Relaxed structures from a DFT study of these cases:
- Si in place of one Al atom in the top plane of the Al/Ru-terminated RuAl(110) surface
- Si in place of one Al atom 2.1 Å below the Al/Ru-terminated RuAl(110) surface
- Si in place of one Al atom 4.2 Å below the Al/Ru-terminated RuAl(110) surface

They can include metastable forms, forms that only their symmetry keeps from distorting, and reference structures, such as a clean host or a free molecule. Many lattices were held, and may come from another functional. Learned potentials proposed many of the starting structures, and made any amorphous part.

A slab (35 Al, 36 Ru and 1 Si atoms), relaxed in rev-vdW-DF2 with the first 24 atoms held:
72
Lattice="8.9748 0 0 -2.9916 8.4615 0 0 0 24.1" pbc="T T F"
Ru 4.487 0 5.5
Al 1.994 0.705 5.5
Ru -0.499 1.41 5.5
Al 5.983 2.115 5.5
Ru 3.49 2.821 5.5
Al 0.997 3.526 5.5
Ru -1.496 4.231 5.5
Al 4.986 4.936 5.5
Ru 2.493 5.641 5.5
Al 0 6.346 5.5
Ru -2.493 7.051 5.5
Al 3.989 7.756 5.5
Al 0 0 7.615
Ru 6.482 0.705 7.615
Al 3.989 1.41 7.615
Ru 1.496 2.115 7.615
Al -0.997 2.821 7.615
Ru 5.485 3.526 7.615
Al 2.992 4.231 7.615
Ru 0.499 4.936 7.615
Al -1.994 5.641 7.615
Ru 4.487 6.346 7.615
Al 1.994 7.051 7.615
Ru -0.499 7.756 7.615
Ru 4.488 -0.001 9.718
Al 1.994 0.707 9.714
Ru -0.499 1.41 9.724
Al 5.983 2.118 9.713
Ru 3.491 2.82 9.717
Al 0.998 3.523 9.713
Ru -1.495 4.231 9.724
Al 4.988 4.934 9.714
Ru 2.494 5.641 9.718
Al 0 6.346 9.715
Ru -2.492 7.051 9.724
Al 3.99 7.756 9.715
Al -0.001 0.001 11.846
Ru 6.48 0.71 11.833
Al 3.988 1.413 11.826
Ru 1.495 2.115 11.841
Al -0.996 2.82 11.848
Ru 5.488 3.525 11.841
Al 2.995 4.228 11.826
Ru 0.504 4.93 11.833
Al -1.991 5.64 11.845
Ru 4.49 6.342 11.833
Al 1.996 7.051 11.828
Ru -0.498 7.761 11.833
Ru 3.493 2.821 13.924
Ru 2.492 5.651 13.939
Al -0.013 6.341 13.912
Al 4.006 7.762 13.912
Ru 1.501 8.451 13.94
Al 1.998 0.703 13.951
Ru -0.498 1.41 13.953
Al 5.987 2.112 13.953
Al 0.998 3.529 13.953
Ru -1.492 4.231 13.953
Al 4.987 4.939 13.951
Ru -2.49 7.051 13.952
Si 1.997 7.051 15.915
Ru 6.433 0.639 16.035
Ru 1.489 2.107 16.043
Ru 5.497 3.534 16.043
Ru 0.552 5.002 16.035
Ru 4.408 6.358 16.037
Ru -0.415 7.746 16.037
Al 3.985 1.448 16.05
Al -0.994 2.821 16.064
Al 3.001 4.194 16.05
Al -1.997 5.658 16.057
Al -2.984 8.445 16.057

A slab (35 Al, 36 Ru and 1 Si atoms), relaxed in rev-vdW-DF2 with the first 24 atoms held:
72
Lattice="8.9748 0 0 -2.9916 8.4615 0 0 0 24.1" pbc="T T F"
Ru 4.487 0 5.5
Al 1.994 0.705 5.5
Ru -0.499 1.41 5.5
Al 5.983 2.115 5.5
Ru 3.49 2.821 5.5
Al 0.997 3.526 5.5
Ru -1.496 4.231 5.5
Al 4.986 4.936 5.5
Ru 2.493 5.641 5.5
Al 0 6.346 5.5
Ru -2.493 7.051 5.5
Al 3.989 7.756 5.5
Al 0 0 7.615
Ru 6.482 0.705 7.615
Al 3.989 1.41 7.615
Ru 1.496 2.115 7.615
Al -0.997 2.821 7.615
Ru 5.485 3.526 7.615
Al 2.992 4.231 7.615
Ru 0.499 4.936 7.615
Al -1.994 5.641 7.615
Ru 4.487 6.346 7.615
Al 1.994 7.051 7.615
Ru -0.499 7.756 7.615
Ru 4.489 0.005 9.72
Al 1.994 0.704 9.713
Ru 8.473 1.412 9.719
Al 5.986 2.11 9.714
Ru 3.491 2.82 9.723
Al 0.997 3.526 9.713
Ru -1.496 4.232 9.723
Al 4.983 4.942 9.714
Ru 2.496 5.639 9.72
Al 0.001 6.347 9.713
Ru 6.48 7.047 9.72
Al 3.989 7.756 9.717
Al 0.024 0.008 11.808
Al 3.994 1.408 11.843
Ru 1.498 2.117 11.835
Al 7.975 2.816 11.84
Ru 5.485 3.526 11.816
Al 2.995 4.236 11.84
Ru 0.497 4.935 11.834
Al 6.976 5.643 11.843
Al 1.971 7.043 11.808
Ru -0.498 7.757 11.84
Ru 6.492 0.679 11.869
Ru 4.478 6.373 11.869
Al 1.999 0.696 13.939
Ru 8.45 1.369 13.926
Al 5.969 2.161 13.93
Ru 3.478 2.815 13.94
Al 0.998 3.526 13.921
Ru -1.481 4.237 13.94
Al 5.002 4.89 13.93
Ru 2.521 5.683 13.926
Al -0.003 6.356 13.939
Ru 6.434 7.065 13.933
Si 3.99 7.757 13.895
Ru 1.547 8.449 13.933
Ru 6.499 0.631 15.947
Ru 4.473 6.421 15.947
Ru 1.509 2.146 16.021
Al 7.962 2.784 16.038
Al 3.01 4.268 16.038
Ru 0.489 4.906 16.021
Ru -0.497 7.757 16.033
Al 0.057 0.039 16.074
Al 4.004 1.401 16.051
Ru 5.487 3.526 16.051
Al 6.968 5.651 16.051
Al 1.941 7.013 16.074

A slab (35 Al, 36 Ru and 1 Si atoms), relaxed in rev-vdW-DF2 with the first 24 atoms held:
72
Lattice="8.9748 0 0 -2.9916 8.4615 0 0 0 24.1" pbc="T T F"
Ru 4.487 0 5.5
Al 1.994 0.705 5.5
Ru -0.499 1.41 5.5
Al 5.983 2.115 5.5
Ru 3.49 2.821 5.5
Al 0.997 3.526 5.5
Ru -1.496 4.231 5.5
Al 4.986 4.936 5.5
Ru 2.493 5.641 5.5
Al 0 6.346 5.5
Ru -2.493 7.051 5.5
Al 3.989 7.756 5.5
Al 0 0 7.615
Ru 6.482 0.705 7.615
Al 3.989 1.41 7.615
Ru 1.496 2.115 7.615
Al -0.997 2.821 7.615
Ru 5.485 3.526 7.615
Al 2.992 4.231 7.615
Ru 0.499 4.936 7.615
Al -1.994 5.641 7.615
Ru 4.487 6.346 7.615
Al 1.994 7.051 7.615
Ru -0.499 7.756 7.615
Ru 4.487 0 9.708
Al 1.997 0.714 9.712
Ru 8.473 1.405 9.724
Al 5.978 2.12 9.713
Al 0.974 3.517 9.684
Ru -1.496 4.231 9.725
Al 5.01 4.945 9.684
Al 0.006 6.341 9.713
Ru -2.49 7.056 9.724
Al 3.987 7.748 9.712
Ru 3.48 2.849 9.757
Ru 2.504 5.613 9.757
Al 0.001 0 11.834
Ru 6.491 0.709 11.822
Al 4.001 1.376 11.826
Ru 1.525 2.161 11.823
Al -1.001 2.828 11.832
Ru 5.432 3.543 11.824
Si 2.992 4.231 11.829
Ru 0.552 4.92 11.824
Al -1.99 5.634 11.832
Ru 4.46 6.301 11.823
Al 1.983 7.086 11.826
Ru -0.507 7.753 11.821
Ru 4.488 0 13.934
Al 1.996 0.714 13.917
Ru 8.474 1.409 13.925
Al 5.979 2.121 13.917
Ru 3.48 2.85 13.877
Ru -1.495 4.231 13.925
Ru 2.505 5.612 13.877
Al 0.006 6.342 13.917
Ru -2.489 7.053 13.925
Al 3.989 7.748 13.917
Al 0.976 3.517 13.954
Al 5.009 4.945 13.954
Al 0.001 0 16.035
Ru 6.483 0.705 16.014
Al 3.988 1.418 16.024
Ru 1.505 2.112 16.026
Al -0.994 2.822 16.042
Ru 5.483 3.519 16.023
Al 2.993 4.231 16.025
Ru 0.503 4.943 16.023
Al 6.979 5.641 16.042
Ru 4.481 6.349 16.026
Al 1.998 7.044 16.024
Ru -0.497 7.758 16.014
